Relaxed surfaces of BeO (P63mc)

Miller indices refer to the conventional cell with roughly a = 2.7 Å, c = 4.4 Å. A slab's termination, or an adsorbate's site, needn't be the most stable one. Unless it was free, the lattice is the bulk crystal's, which may come from another functional.

A (10-10) slab (14 Be and 14 O atoms), relaxed in r2SCAN+rVV10:
28
Lattice="2.6866 0 0 0 4.3641 0 0 0 28.1556" pbc="T T F"
O 1.343 1.616 6.749
Be 1.343 0.135 6.965
Be 0 2.163 7.378
O 0 3.824 7.447
O 0 1.638 9.047
Be 0 0.008 9.076
Be 1.343 2.165 9.798
O 1.343 3.823 9.808
O 1.343 1.641 11.367
Be 1.343 4.36 11.37
Be 0 2.173 12.137
O 0 3.823 12.137
O 0 1.641 13.691
Be 0 4.358 13.691
Be 1.343 2.176 14.464
O 1.343 3.823 14.464
O 1.343 1.641 16.018
Be 1.343 4.356 16.019
Be 0 2.178 16.785
O 0 3.823 16.789
O 0 1.641 18.348
Be 0 4.347 18.357
Be 1.343 2.19 19.079
O 1.343 3.82 19.109
O 1.343 1.642 20.708
Be 1.343 4.345 20.778
Be 0 2.317 21.19
O 0 3.798 21.406

A (11-20) slab (16 Be and 16 O atoms), relaxed in r2SCAN+rVV10:
32
Lattice="4.3641 0 0 0 4.6533 0 0 0 22.8231" pbc="T T F"
O 3.787 1.575 6.734
O 1.605 3.078 6.734
Be 2.285 1.717 6.91
Be 0.103 2.937 6.91
O 1.639 0.779 8.031
Be 4.353 0.76 7.995
Be 2.171 3.893 7.995
O 3.821 3.875 8.031
O 3.824 1.546 9.395
Be 2.175 1.553 9.41
O 1.642 3.108 9.395
Be 4.357 3.1 9.41
O 1.639 0.776 10.74
Be 4.355 0.776 10.734
Be 2.173 3.878 10.734
O 3.821 3.877 10.74
Be 2.173 1.551 12.089
O 3.821 1.551 12.083
O 1.639 3.103 12.083
Be 4.355 3.102 12.089
O 1.642 0.781 13.429
Be 4.357 0.773 13.413
Be 2.175 3.88 13.413
O 3.824 3.872 13.429
O 3.821 1.548 14.792
Be 2.171 1.566 14.828
O 1.639 3.106 14.792
Be 4.353 3.087 14.828
Be 0.103 0.61 15.913
Be 2.285 4.043 15.913
O 1.605 0.752 16.089
O 3.787 3.902 16.089

A (21-30) slab (24 Be and 24 O atoms), relaxed in r2SCAN+rVV10:
48
Lattice="4.3641 0 0 0 7.1081 0 0 0 23.3865" pbc="T T F"
O 1.608 5.554 6.73
Be 0.112 5.452 6.929
O 3.788 4.089 7.035
Be 2.285 4.259 7.18
O 1.608 1.012 7.62
Be 0.12 0.93 7.828
O 3.82 6.613 7.824
Be 2.162 6.651 7.761
Be 4.356 3.524 8.42
O 1.64 3.545 8.455
Be 2.17 2.012 8.707
O 3.82 2.014 8.75
O 1.637 6.084 9.345
Be 4.362 6.069 9.374
O 3.821 4.558 9.642
Be 2.169 4.571 9.653
O 1.638 1.529 10.232
Be 4.36 1.529 10.251
Be 2.166 0 10.5
O 3.821 7.107 10.509
O 1.637 4.059 11.111
Be 4.354 4.058 11.107
Be 2.172 2.536 11.397
O 3.82 2.537 11.406
O 1.638 6.602 11.981
Be 4.354 6.603 11.989
Be 2.172 5.081 12.28
O 3.819 5.08 12.275
O 1.639 2.032 12.877
Be 4.348 2.031 12.887
Be 2.178 0.502 13.135
O 3.82 0.502 13.154
O 1.639 4.581 13.745
Be 4.351 4.568 13.733
Be 2.18 3.07 14.012
O 3.819 3.055 14.041
O 1.638 0.017 14.636
Be 4.352 0.019 14.68
O 3.822 5.594 14.932
Be 2.174 5.614 14.967
Be 2.302 1.101 15.559
O 1.638 2.526 15.562
Be 4.344 2.488 15.626
O 3.79 1.019 15.767
Be 0.103 4.88 16.206
O 1.606 5.05 16.352
Be 2.294 3.687 16.458
O 3.79 3.585 16.656
